Relaxed structures from a DFT study of interstitial H in amorphous In2O3

They can include metastable forms and reference structures, such as a clean host or a free molecule. Learned potentials proposed many of the starting structures, and made any amorphous part.

A periodic cell (HIn72O108, charge +1), relaxed in r2SCAN:
181
Lattice="13.5936 0 0 0 13.5936 0 0 0 13.5936" pbc="T T T"
O 9.841 4.38 0.032
In 10.783 8.922 0.202
O 3.474 11.543 0.207
O 3.608 2.829 0.278
O 0.107 12.469 0.335
In 11.618 12.998 0.364
In 7.259 10.146 0.532
O 8.308 11.847 0.454
O 12.74 4.707 0.674
O 1.156 6.737 0.705
In 5.682 7.259 0.741
O 4.013 8.565 0.744
O 9.627 0.387 0.969
O 12.056 1.503 0.981
In 7.95 4.758 0.981
O 11.864 7.226 1.107
O 5.643 0.539 1.162
In 4.673 4.381 1.257
In 0.447 0.906 1.473
O 13.518 9.703 1.472
In 2.338 9.87 1.535
O 2.541 0.216 1.584
In 1.092 4.746 1.616
In 10.939 5.387 1.569
O 7.022 8.515 1.8
In 4.37 12.493 1.854
In 10.136 2.149 1.959
O 1.183 2.768 1.976
O 8.188 2.929 2.13
O 6.225 5.611 2.055
O 9.139 6.257 2.116
O 10.272 9.537 2.131
O 5.963 10.985 2.181
O 3.046 5.165 2.271
In 13.583 7.678 2.295
In 9.135 12.281 2.268
In 3.122 2.042 2.433
O 11.26 12.236 2.431
In 6.621 1.661 2.669
O 4.964 2.902 2.935
O 11.021 3.803 2.911
In 8.903 8.136 2.945
In 12.109 10.281 2.92
O 3.049 11.125 2.992
O 1.879 8.421 3.135
O 7.905 0.103 3.377
O 0.541 5.886 3.36
O 0.188 0.347 3.486
In 5.736 9.175 3.46
H 0.752 13.155 3.601
O 8.402 10.959 3.748
In 2.818 6.591 3.785
O 4.71 7.388 3.81
O 4.834 13.223 3.812
In 6.588 12.096 4.02
O 10.545 1.298 4.081
In 6.367 6.035 4.085
O 12.729 8.521 4.077
In 11.876 13.158 4.251
O 2.536 2.277 4.414
O 7.304 7.956 4.366
O 13.103 11.34 4.452
In 11.228 3.175 4.827
O 9.911 8.542 4.838
In 3.573 11.84 4.901
In 1.042 9.096 4.974
O 5.43 10.536 5.006
O 8.178 5.511 5.119
In 8.872 0.467 5.292
O 13.24 3.257 5.288
O 2.638 5.011 5.317
In 0.529 5.115 5.28
In 0.879 1.521 5.373
O 5.588 4.611 5.394
In 4.022 3.259 5.451
In 9.403 10.521 5.534
O 7.411 1.997 5.554
O 10.329 12.429 5.56
O 1.986 13.183 5.589
O 1.883 7.38 5.948
O 12.822 0.196 6.03
In 11.609 8.115 5.988
O 2.165 10.524 6
O 7.213 12.675 6.036
In 8.475 7.358 6.135
In 7.419 3.982 6.227
In 0.469 11.875 6.258
O 4.51 1.445 6.358
O 12.857 6.274 6.456
O 10.384 3.805 6.555
O 13.247 9.28 6.692
O 7.922 9.511 6.723
In 6.296 0.787 6.952
In 6.252 10.919 7.005
O 4.392 12.099 6.971
In 3.165 5.877 7.2
O 10.306 6.97 7.205
In 3.061 0.27 7.341
O 9.392 0.697 7.333
O 10.597 9.986 7.261
O 1.499 1.738 7.38
O 3.915 3.991 7.54
In 11.359 13.338 7.5
In 0.587 7.658 7.713
In 11.477 5.255 7.762
O 7.409 6.729 7.831
In 3.196 10.474 7.949
O 12.996 11.887 8.041
In 9.757 2.638 8.24
O 7.727 3.572 8.244
O 5.115 9.65 8.232
O 11.69 1.667 8.457
O 4.154 6.954 8.604
In 8.943 9.705 8.583
O 1.613 6.123 8.712
In 12.217 10.026 8.679
O 7.586 11.413 8.688
O 2.264 12.283 8.672
In 0.157 2.267 8.819
O 13.096 4.247 8.778
O 1.822 9.138 8.761
O 6.802 0.748 8.932
In 5.965 7.822 8.901
O 12.554 7.974 9.024
O 3.96 0.949 9.104
In 8.568 13.233 9.195
In 3.843 2.982 9.263
O 10.157 4.537 9.26
In 8.192 5.463 9.325
O 10.616 12.61 9.365
In 2.65 7.638 9.93
In 0.512 12.378 9.899
O 7.502 8.977 9.966
O 9.249 1.536 10.058
O 1.944 3.18 10.145
O 10.456 9.599 10.057
O 13.44 0.711 10.231
In 7.223 2.339 10.295
In 0.619 5.016 10.375
In 3.628 13.043 10.421
In 11.326 1.034 10.528
O 6.559 6.464 10.46
In 11.31 7.625 10.614
In 6.755 10.859 10.667
O 12.827 10.941 10.742
O 5.257 3.255 10.812
O 4.776 11.406 10.801
O 9.483 6.644 10.87
O 8.024 4.152 11.074
In 10.641 11.387 11.208
O 8.456 12.047 11.155
O 12.146 5.729 11.284
O 1.385 6.742 11.445
O 3.868 8.276 11.425
O 1.969 12.095 11.376
In 10.199 4.518 11.496
O 11.485 2.834 11.583
In 7.877 7.756 11.719
In 6.053 4.979 11.884
O 7.021 1.063 12.01
O 3.575 0.808 12.085
O 10.687 13.369 12.101
In 2.296 2.634 12.212
O 12.297 8.425 12.337
O 0.863 4.181 12.397
O 6.186 9.696 12.428
In 4.011 10.113 12.372
In 13.487 10.334 12.817
In 8.537 13.494 12.76
In 13.186 6.492 12.924
O 0.817 1.386 12.993
In 5.324 1.719 13.043
In 2.777 7.303 13.025
O 8.88 9.013 13.033
In 12.842 2.935 13.096
O 1.805 9.48 13.079
O 4.411 5.872 13.203
O 7.202 6.364 13.162
O 11.394 10.924 13.188
In 2.082 13.094 13.164
O 6.28 3.647 13.578

A periodic cell (HIn72O108, charge +1), relaxed in HSE06:
181
Lattice="13.5936 0 0 0 13.5936 0 0 0 13.5936" pbc="T T T"
O 3.619 2.842 0.23
In 10.787 8.921 0.21
O 3.472 11.552 0.201
O 0.102 12.49 0.348
In 11.62 12.994 0.37
O 8.307 11.843 0.475
In 7.268 10.142 0.552
O 12.755 4.688 0.682
O 1.155 6.724 0.704
In 5.687 7.256 0.744
O 4.008 8.549 0.751
O 9.63 0.383 0.972
O 12.062 1.5 0.982
In 7.955 4.769 0.954
O 5.655 0.498 1.117
O 11.874 7.204 1.106
In 4.676 4.379 1.221
In 0.454 0.918 1.475
O 13.503 9.691 1.492
In 2.337 9.851 1.545
O 2.548 0.234 1.579
In 1.092 4.743 1.635
In 10.942 5.372 1.552
O 7.025 8.509 1.806
In 4.366 12.475 1.851
In 10.151 2.125 1.975
O 1.213 2.768 1.976
O 6.226 5.606 2.047
O 8.212 2.919 2.061
O 9.15 6.232 2.13
O 10.288 9.489 2.144
O 5.962 10.971 2.197
O 3.054 5.158 2.256
In 13.585 7.672 2.292
In 9.121 12.303 2.282
In 3.134 2.043 2.447
O 11.24 12.225 2.433
In 6.648 1.655 2.558
O 4.993 2.868 2.823
O 11.01 3.793 2.905
In 8.914 8.101 2.947
In 12.103 10.272 2.926
O 3.022 11.124 2.978
O 1.882 8.396 3.152
O 7.881 0.121 3.381
O 0.557 5.885 3.365
O 0.172 0.347 3.482
In 5.768 9.164 3.481
H 0.726 13.152 3.591
In 2.844 6.575 3.763
O 4.724 7.383 3.827
O 8.401 11 3.766
O 4.804 13.187 3.803
In 6.571 12.104 4.025
O 10.537 1.294 4.082
In 6.362 6.017 4.08
O 12.743 8.509 4.076
In 11.855 13.151 4.252
O 2.559 2.281 4.432
O 7.322 7.936 4.36
O 13.051 11.348 4.457
In 11.259 3.156 4.81
O 9.911 8.552 4.843
In 3.552 11.819 4.888
In 1.045 9.048 4.995
O 5.431 10.531 5
O 8.14 5.517 5.149
O 13.269 3.249 5.243
In 8.861 0.455 5.302
O 2.637 5.044 5.331
In 0.539 5.109 5.274
In 0.89 1.505 5.369
O 5.583 4.554 5.35
In 3.981 3.268 5.533
In 9.398 10.52 5.539
O 7.441 1.989 5.612
O 10.309 12.431 5.556
O 1.974 13.171 5.596
O 12.809 0.193 6.021
O 1.892 7.393 6.012
In 11.616 8.082 5.96
O 2.128 10.518 5.984
O 7.176 12.689 6.041
In 8.482 7.363 6.139
In 7.397 3.969 6.219
In 0.445 11.872 6.235
O 4.505 1.458 6.419
O 10.448 3.773 6.545
O 12.885 6.251 6.463
O 13.219 9.252 6.682
O 7.915 9.534 6.726
O 4.356 12.071 6.949
In 6.3 0.8 6.965
In 6.235 10.92 7.003
O 10.331 6.927 7.141
In 3.135 5.91 7.231
In 3.052 0.246 7.349
O 9.407 0.692 7.334
O 10.557 9.995 7.28
O 1.484 1.712 7.377
In 11.365 13.356 7.508
O 3.873 4.021 7.57
In 11.495 5.228 7.745
In 0.57 7.671 7.741
O 7.446 6.788 7.86
In 3.179 10.464 7.929
O 12.991 11.877 8.026
In 9.757 2.641 8.225
O 7.756 3.609 8.22
O 5.098 9.639 8.203
O 11.688 1.672 8.464
O 4.159 6.951 8.636
In 8.912 9.739 8.597
O 1.6 6.146 8.737
In 12.177 10.039 8.66
O 7.562 11.435 8.701
O 2.261 12.264 8.681
In 0.157 2.259 8.817
O 13.112 4.234 8.794
O 1.836 9.127 8.761
O 6.825 0.784 8.932
In 5.965 7.833 8.907
O 12.54 8.012 9.034
O 3.934 0.932 9.113
O 10.171 4.545 9.241
In 8.57 13.245 9.194
In 3.857 2.963 9.266
In 8.208 5.474 9.313
O 10.613 12.625 9.365
In 2.652 7.648 9.946
In 0.505 12.374 9.893
O 9.257 1.545 10.041
O 7.484 9.004 9.988
O 10.44 9.622 10.062
O 13.423 0.702 10.209
O 1.974 3.177 10.151
In 7.249 2.348 10.316
In 0.636 5.011 10.378
In 3.613 13.034 10.432
In 11.319 1.046 10.53
O 6.579 6.475 10.458
In 11.322 7.649 10.626
In 6.756 10.883 10.692
O 12.827 10.949 10.743
O 5.294 3.275 10.77
O 9.501 6.666 10.843
O 4.781 11.421 10.818
O 8.044 4.169 11.053
In 10.66 11.404 11.201
O 8.458 12.062 11.157
O 12.152 5.751 11.287
O 3.835 8.31 11.447
O 1.947 12.133 11.38
In 10.217 4.537 11.472
O 1.404 6.731 11.457
O 11.469 2.833 11.599
In 7.904 7.751 11.71
In 6.067 4.989 11.867
O 7.047 1.083 12.032
O 3.574 0.806 12.081
O 10.692 13.371 12.107
In 2.287 2.629 12.208
O 0.839 4.161 12.364
O 12.294 8.423 12.354
In 4.032 10.126 12.392
O 6.186 9.748 12.456
In 13.479 10.331 12.825
In 8.539 13.48 12.77
In 13.19 6.481 12.928
O 0.817 1.395 13.002
In 5.317 1.711 13.03
In 2.779 7.306 13.033
In 12.839 2.931 13.089
O 8.882 8.988 13.053
O 1.784 9.495 13.114
O 4.423 5.887 13.196
O 7.196 6.38 13.153
O 11.4 10.922 13.184
In 2.079 13.1 13.174
O 6.285 3.659 13.548
O 9.837 4.458 13.583

A periodic cell (HIn72O108, charge -1), relaxed in r2SCAN:
181
Lattice="13.5936 0 0 0 13.5936 0 0 0 13.5936" pbc="T T T"
O 9.877 4.37 0.047
O 3.625 2.86 0.209
In 10.803 8.872 0.189
O 3.437 11.522 0.183
O 0.111 12.327 0.209
In 11.662 12.952 0.316
In 7.356 10.181 0.564
O 8.329 11.92 0.554
O 12.76 4.616 0.735
O 1.147 6.692 0.683
In 5.696 7.274 0.715
O 4.013 8.551 0.724
O 9.637 0.475 0.798
O 12.078 1.46 0.929
In 7.964 4.768 0.975
O 5.483 0.605 1.145
O 11.862 7.128 1.082
In 4.655 4.397 1.243
O 13.5 9.631 1.445
In 2.284 9.83 1.509
O 2.488 0.148 1.601
In 0.443 0.938 1.627
In 1.13 4.729 1.654
In 10.968 5.296 1.652
O 7.033 8.518 1.78
In 4.348 12.436 1.83
In 10.18 2.134 1.92
O 1.355 2.77 1.913
O 6.218 5.64 2.048
O 8.228 2.959 2.094
O 9.162 6.197 2.14
O 10.281 9.395 2.122
O 3.074 5.275 2.244
O 5.972 10.982 2.159
In 13.555 7.625 2.283
O 11.339 12.124 2.311
In 9.209 12.584 2.338
In 3.225 1.926 2.426
In 6.619 1.734 2.536
O 4.979 2.953 2.906
In 12.078 10.227 2.89
O 11.033 3.708 3.038
In 8.886 8.078 2.95
O 3.145 10.964 2.972
O 1.825 8.406 3.122
O 7.687 0.175 3.362
O 0.529 5.855 3.369
In 5.69 9.2 3.418
O 10.248 0.699 3.526
O 13.467 0.772 3.552
O 8.471 11.122 3.731
In 2.801 6.624 3.811
O 4.741 13.185 3.776
O 4.688 7.421 3.861
In 6.56 12.12 4
In 6.334 6.057 4.088
O 12.666 8.453 4.058
In 11.953 13.128 4.17
O 7.27 7.998 4.347
O 2.616 2.248 4.395
O 13.135 11.226 4.436
O 9.872 8.563 4.845
In 0.945 9.136 4.931
In 3.539 11.803 4.87
In 11.293 3.109 4.982
O 5.443 10.545 4.991
O 8.182 5.599 5.081
In 8.937 0.485 5.224
In 0.88 1.498 5.262
O 2.682 5.01 5.326
In 0.545 5.191 5.333
O 13.3 3.335 5.44
O 5.649 4.59 5.399
In 4.068 3.244 5.455
In 9.393 10.569 5.512
O 7.548 2.057 5.59
O 10.395 12.431 5.59
O 2.033 13.175 5.578
H 10.831 1.57 5.666
O 1.78 7.344 5.873
In 11.561 8.123 5.994
O 2.143 10.49 5.982
O 7.222 12.692 6.019
O 12.873 0.094 6.056
In 8.437 7.413 6.143
In 7.541 4.042 6.214
In 0.482 11.904 6.228
O 4.608 1.443 6.369
O 12.791 6.303 6.48
O 10.263 3.981 6.589
O 13.212 9.257 6.693
O 7.909 9.537 6.712
In 6.432 0.857 6.955
In 6.242 10.947 6.993
O 4.373 12.059 6.954
In 3.178 5.831 7.212
In 3.106 0.274 7.293
O 1.527 1.739 7.301
O 10.249 7.05 7.279
O 10.582 10.004 7.251
O 9.301 0.647 7.364
In 11.333 13.304 7.44
O 3.95 3.964 7.557
In 0.573 7.649 7.691
In 11.427 5.306 7.8
O 7.38 6.711 7.824
In 3.187 10.466 7.922
O 13.016 11.845 8.038
In 9.749 2.627 8.189
O 5.113 9.639 8.215
O 7.715 3.574 8.252
O 11.667 1.651 8.401
O 4.148 6.941 8.596
In 8.94 9.703 8.569
In 0.141 2.25 8.696
O 1.604 6.104 8.674
O 1.829 9.109 8.732
In 12.216 10.007 8.658
O 7.571 11.405 8.695
O 2.274 12.275 8.655
O 13.07 4.231 8.763
In 5.955 7.82 8.901
O 6.785 0.737 8.968
O 12.567 7.954 9.039
O 3.942 0.924 9.098
In 8.571 13.222 9.189
In 3.856 2.947 9.277
O 10.145 4.52 9.297
In 8.19 5.457 9.332
O 10.621 12.587 9.332
In 2.641 7.621 9.92
In 0.503 12.368 9.864
O 9.263 1.533 10.049
O 7.496 8.971 9.96
O 10.449 9.569 10.041
O 1.961 3.179 10.139
O 13.458 0.726 10.164
In 7.247 2.329 10.299
In 0.615 4.976 10.346
In 3.598 13.011 10.406
In 11.342 1.022 10.484
O 6.555 6.458 10.461
In 11.311 7.61 10.617
In 6.751 10.851 10.67
O 12.837 10.901 10.708
O 5.268 3.226 10.835
O 4.776 11.394 10.82
O 9.477 6.641 10.873
O 8.019 4.147 11.094
In 10.667 11.358 11.176
O 8.466 12.016 11.152
O 12.135 5.699 11.273
O 1.409 6.691 11.417
O 3.88 8.266 11.403
O 1.942 12.084 11.355
In 10.204 4.491 11.506
O 11.482 2.804 11.573
In 7.88 7.764 11.716
In 6.062 4.97 11.889
O 7.013 1.041 12.001
O 10.749 13.324 12.042
O 3.536 0.79 12.06
In 2.257 2.608 12.212
O 12.318 8.367 12.335
O 0.805 4.153 12.359
In 4.041 10.083 12.394
O 6.225 9.709 12.467
In 8.552 13.465 12.722
In 13.49 10.313 12.785
In 13.171 6.4 12.931
In 5.293 1.735 12.967
In 2.768 7.285 13.009
O 8.9 9.012 13.018
O 0.813 1.349 13.055
In 12.834 2.876 13.093
O 1.804 9.422 13.053
O 11.375 10.86 13.141
O 4.428 5.877 13.173
O 7.222 6.363 13.156
In 2.025 13.082 13.161
O 6.29 3.649 13.591

A periodic cell (HIn72O108, charge -1), relaxed in HSE06:
181
Lattice="13.5936 0 0 0 13.5936 0 0 0 13.5936" pbc="T T T"
O 9.871 4.449 0.004
O 3.64 2.879 0.154
In 10.802 8.878 0.194
O 3.433 11.537 0.174
O 0.1 12.313 0.179
In 11.667 12.946 0.317
In 7.345 10.175 0.58
O 8.312 11.912 0.57
O 12.772 4.601 0.744
O 1.144 6.686 0.678
In 5.698 7.267 0.723
O 4.013 8.542 0.726
O 9.649 0.449 0.801
O 12.082 1.458 0.932
In 7.968 4.771 0.951
O 5.512 0.555 1.095
O 11.871 7.112 1.091
In 4.657 4.392 1.21
O 13.501 9.623 1.47
In 2.279 9.819 1.519
O 2.484 0.179 1.597
In 0.448 0.989 1.643
In 10.966 5.28 1.633
In 1.134 4.739 1.663
O 7.038 8.51 1.789
In 4.338 12.426 1.823
In 10.183 2.094 1.942
O 1.389 2.791 1.937
O 8.242 2.934 2.023
O 6.22 5.63 2.043
O 10.304 9.362 2.134
O 3.086 5.273 2.232
O 9.169 6.168 2.162
O 5.954 10.959 2.179
In 13.56 7.624 2.284
O 11.328 12.114 2.303
In 9.203 12.57 2.344
In 6.638 1.709 2.448
In 3.228 1.924 2.466
O 5.001 2.914 2.804
In 8.906 8.049 2.948
In 12.085 10.229 2.893
O 11.019 3.69 3.024
O 3.082 11.005 2.953
O 1.84 8.387 3.138
O 7.667 0.174 3.355
O 0.553 5.863 3.376
In 5.74 9.18 3.448
O 10.221 0.664 3.531
O 13.465 0.765 3.555
In 2.831 6.61 3.795
O 8.464 11.143 3.754
O 4.721 13.163 3.763
O 4.711 7.411 3.876
In 6.543 12.123 3.995
In 6.338 6.033 4.082
O 12.692 8.451 4.063
In 11.935 13.13 4.17
O 7.299 7.966 4.344
O 2.631 2.242 4.43
O 13.061 11.249 4.448
O 9.88 8.564 4.848
In 3.517 11.796 4.855
In 11.326 3.109 4.967
In 0.964 9.081 4.956
O 5.441 10.541 4.982
O 8.142 5.585 5.123
In 8.916 0.46 5.23
In 0.878 1.481 5.266
O 2.684 5.035 5.343
In 0.559 5.195 5.33
O 13.329 3.34 5.402
O 5.631 4.538 5.357
In 4.022 3.25 5.541
In 9.396 10.56 5.518
H 10.854 1.563 5.613
O 7.553 2.033 5.624
O 10.375 12.426 5.603
O 2.019 13.16 5.592
O 1.8 7.345 5.922
In 11.573 8.103 5.978
O 2.115 10.487 5.964
O 7.185 12.699 6.02
O 12.861 0.088 6.052
In 8.454 7.408 6.147
In 7.493 4.012 6.204
In 0.454 11.893 6.205
O 4.59 1.454 6.432
O 12.826 6.291 6.494
O 10.335 3.957 6.586
O 13.201 9.237 6.685
O 7.909 9.553 6.716
O 4.348 12.04 6.93
In 6.417 0.849 6.96
In 6.229 10.942 6.985
In 3.156 5.863 7.236
O 10.28 7.009 7.22
In 3.087 0.251 7.309
O 1.505 1.716 7.306
O 10.554 9.993 7.268
O 9.313 0.653 7.356
In 11.327 13.318 7.437
O 3.914 3.992 7.588
In 0.562 7.66 7.719
In 11.451 5.286 7.789
O 7.417 6.769 7.853
In 3.175 10.461 7.901
O 13.016 11.834 8.027
In 9.75 2.635 8.171
O 7.742 3.611 8.227
O 5.1 9.629 8.183
O 11.66 1.654 8.403
O 4.159 6.939 8.619
In 8.914 9.738 8.583
In 12.184 10.022 8.646
In 0.125 2.241 8.69
O 1.6 6.123 8.693
O 1.853 9.092 8.725
O 7.551 11.426 8.702
O 2.276 12.254 8.666
O 13.09 4.221 8.786
In 5.96 7.834 8.906
O 6.806 0.774 8.96
O 12.558 7.992 9.048
O 3.913 0.91 9.109
In 8.571 13.238 9.179
In 3.872 2.93 9.285
O 10.158 4.534 9.282
In 8.205 5.468 9.32
O 10.611 12.596 9.322
In 2.651 7.627 9.931
In 0.495 12.368 9.855
O 9.269 1.545 10.025
O 7.479 9 9.982
O 10.433 9.592 10.045
O 13.438 0.72 10.144
O 2.001 3.191 10.16
In 7.272 2.338 10.318
In 0.641 4.97 10.355
In 3.584 13.006 10.422
In 11.331 1.034 10.484
O 6.573 6.47 10.459
In 11.324 7.634 10.627
In 6.752 10.878 10.692
O 12.834 10.909 10.702
O 5.306 3.242 10.797
O 9.494 6.667 10.847
O 4.778 11.408 10.829
O 8.037 4.165 11.07
In 10.68 11.378 11.166
O 8.463 12.039 11.15
O 12.141 5.723 11.28
O 1.434 6.681 11.422
O 3.851 8.301 11.42
O 1.919 12.127 11.356
In 10.22 4.513 11.482
O 11.463 2.805 11.586
In 7.905 7.758 11.708
In 6.073 4.981 11.875
O 7.036 1.063 12.02
O 10.756 13.328 12.041
O 3.532 0.79 12.06
In 2.25 2.606 12.213
O 0.782 4.133 12.34
O 12.31 8.367 12.353
In 4.057 10.099 12.411
O 6.219 9.765 12.487
In 8.546 13.45 12.739
In 13.484 10.32 12.787
In 13.166 6.397 12.94
In 5.286 1.725 12.956
In 2.771 7.297 13.014
O 8.891 8.985 13.045
O 0.811 1.364 13.078
In 12.824 2.876 13.087
O 7.215 6.379 13.149
O 1.786 9.432 13.083
O 11.369 10.856 13.13
O 4.437 5.894 13.168
In 2.01 13.089 13.172
O 6.296 3.664 13.562

A periodic cell (HIn72O108, charge +1), relaxed in r2SCAN:
181
Lattice="13.5936 0 0 0 13.5936 0 0 0 13.5936" pbc="T T T"
O 9.836 4.396 0.008
In 10.727 8.9 0.165
O 3.447 11.541 0.203
O 3.622 2.833 0.252
O 0.09 12.404 0.298
In 11.634 13.003 0.348
In 7.183 10.157 0.521
O 8.268 11.836 0.469
O 12.739 4.722 0.66
O 1.144 6.751 0.699
In 5.677 7.247 0.734
O 3.994 8.523 0.781
O 9.661 0.326 0.987
O 12.044 1.5 0.961
In 7.95 4.746 0.97
O 11.845 7.245 1.112
O 5.631 0.521 1.15
In 4.672 4.383 1.244
O 13.523 9.693 1.45
In 10.933 5.392 1.549
In 2.37 9.855 1.519
O 2.535 0.22 1.582
In 0.433 0.909 1.59
In 1.096 4.769 1.611
O 7.002 8.517 1.79
O 1.22 2.797 1.914
In 4.331 12.498 1.86
In 10.141 2.127 1.951
O 6.228 5.608 2.049
O 8.194 2.898 2.093
O 9.131 6.257 2.1
O 10.217 9.549 2.091
O 5.906 10.965 2.183
O 3.053 5.196 2.258
In 13.576 7.679 2.296
In 9.157 12.214 2.266
In 3.139 2.05 2.405
O 11.297 12.193 2.481
In 6.626 1.634 2.655
In 12.076 10.253 2.839
O 4.988 2.901 2.896
O 11.017 3.804 2.881
In 8.879 8.133 2.931
O 2.983 11.138 3.007
O 1.867 8.426 3.133
O 7.914 0.064 3.352
O 0.526 5.895 3.364
O 0.006 0.525 3.528
In 5.722 9.155 3.463
O 8.374 10.905 3.729
In 2.807 6.602 3.788
O 4.704 7.378 3.846
H 0.558 11.789 3.776
O 4.843 13.22 3.81
In 6.585 12.076 3.992
O 10.484 1.337 4.097
In 6.356 6.016 4.084
O 12.701 8.597 4.057
In 11.88 13.277 4.225
O 13.516 11.275 4.312
O 2.55 2.304 4.379
O 7.298 7.938 4.36
In 11.225 3.203 4.803
O 9.908 8.529 4.823
In 3.594 11.842 4.913
In 1.067 9.15 4.96
O 5.42 10.53 5.003
O 8.172 5.487 5.11
In 0.866 1.467 5.239
In 8.866 0.439 5.274
O 13.222 3.248 5.313
O 2.62 5.032 5.316
In 0.515 5.092 5.278
O 5.584 4.594 5.393
O 7.404 1.959 5.546
In 3.998 3.272 5.459
In 9.382 10.505 5.52
O 10.368 12.388 5.471
O 2.045 13.19 5.58
O 1.896 7.424 5.946
In 11.608 8.121 5.981
O 2.213 10.529 6.049
O 7.236 12.639 6.012
O 12.848 0.046 6.067
In 8.476 7.334 6.123
In 7.414 3.944 6.207
O 4.53 1.473 6.361
O 12.861 6.295 6.438
In 0.598 11.927 6.417
O 10.377 3.805 6.541
O 13.242 9.324 6.654
O 7.918 9.488 6.716
In 6.287 0.733 6.94
In 6.256 10.901 6.994
O 4.438 12.135 7.006
In 3.143 5.9 7.197
O 10.309 6.968 7.198
In 3.063 0.322 7.318
O 9.4 0.648 7.312
O 1.456 1.73 7.284
O 10.581 9.992 7.254
O 3.871 4.005 7.536
In 11.351 13.289 7.498
In 11.483 5.247 7.743
In 0.597 7.703 7.689
O 7.415 6.718 7.825
In 3.233 10.498 7.998
O 12.98 11.857 8.093
In 9.765 2.613 8.211
O 7.734 3.546 8.226
O 5.121 9.61 8.193
O 11.688 1.633 8.435
O 4.149 6.918 8.635
In 8.926 9.688 8.581
O 2.184 12.301 8.589
O 1.583 6.144 8.699
In 12.186 10.024 8.691
O 7.58 11.398 8.682
In 0.155 2.25 8.758
O 13.095 4.232 8.754
O 1.833 9.155 8.776
O 6.796 0.725 8.925
In 5.961 7.797 8.893
O 12.555 7.986 8.998
O 3.928 0.979 9.096
O 10.165 4.517 9.241
In 8.565 13.216 9.196
In 3.845 3.016 9.271
In 8.199 5.435 9.302
O 10.604 12.579 9.365
In 2.633 7.629 9.933
In 0.498 12.372 9.928
O 9.256 1.525 10.032
O 7.48 8.971 9.971
O 1.94 3.171 10.137
O 10.443 9.584 10.056
O 13.45 0.72 10.22
In 7.232 2.323 10.281
In 0.612 4.995 10.362
O 6.569 6.441 10.445
In 3.622 13.081 10.41
In 11.332 1.033 10.52
In 11.319 7.608 10.59
In 6.723 10.861 10.653
O 4.712 11.378 10.651
O 5.274 3.246 10.8
O 9.495 6.627 10.846
O 12.813 10.941 10.78
O 8.032 4.137 11.058
In 10.621 11.376 11.217
O 8.437 12.039 11.155
O 12.156 5.721 11.26
O 1.384 6.721 11.448
O 3.855 8.287 11.42
O 1.998 12.094 11.362
In 10.207 4.501 11.477
O 11.493 2.824 11.586
In 7.89 7.721 11.69
In 6.059 4.968 11.874
O 7.032 1.055 12.01
O 3.571 0.803 12.087
O 10.68 13.366 12.09
In 2.274 2.611 12.219
O 12.27 8.414 12.328
In 3.923 10.168 12.288
O 0.851 4.159 12.385
O 6.093 9.802 12.419
In 13.465 10.33 12.837
In 8.533 13.471 12.774
In 13.182 6.489 12.912
O 0.811 1.355 13.047
In 5.329 1.716 13.038
In 2.78 7.303 13.023
O 8.821 9.022 13.004
In 12.847 2.919 13.113
O 1.804 9.479 13.06
O 4.414 5.866 13.182
O 7.2 6.361 13.151
O 11.347 10.913 13.207
In 2.042 13.099 13.175
O 6.287 3.646 13.567
